Relaxed structures: bilayer V2PdSe6

The layers stand free in vacuum.

The bilayer (2 Pd, 12 Se and 4 V atoms), relaxed in r2SCAN+rVV10:
18
Lattice="3.2075 0 0 -1.6038 9.2964 0 0 0 25.92" pbc="T T F"
Se 1.604 7.663 8.029
Se 0 1.946 8.515
Se 1.604 4.731 8.611
V 0 6.455 9.511
Pd 1.604 9.229 9.904
V 1.604 2.711 10.277
Se 0 4.43 11.194
Se 1.604 7.205 11.277
Se 0 1.517 11.763
Se 0 8.793 14.157
Se 1.604 3.105 14.643
Se 0 5.88 14.726
V 1.604 7.599 15.643
Pd 1.604 1.082 16.016
V 0 3.855 16.409
Se 1.604 5.579 17.309
Se 0 8.364 17.405
Se 1.604 2.647 17.891

One layer alone (1 Pd, 6 Se and 2 V atoms), relaxed in r2SCAN+rVV10:
9
Lattice="3.2075 0 0 -1.6038 9.2964 0 0 0 25.92" pbc="T T F"
Se 0 8.806 14.148
Se 1.604 3.099 14.646
Se 0 5.879 14.732
V 1.604 7.602 15.633
Pd 1.604 1.08 16.022
V 0 3.855 16.411
Se 1.604 5.578 17.313
Se 0 8.357 17.398
Se 1.604 2.651 17.896
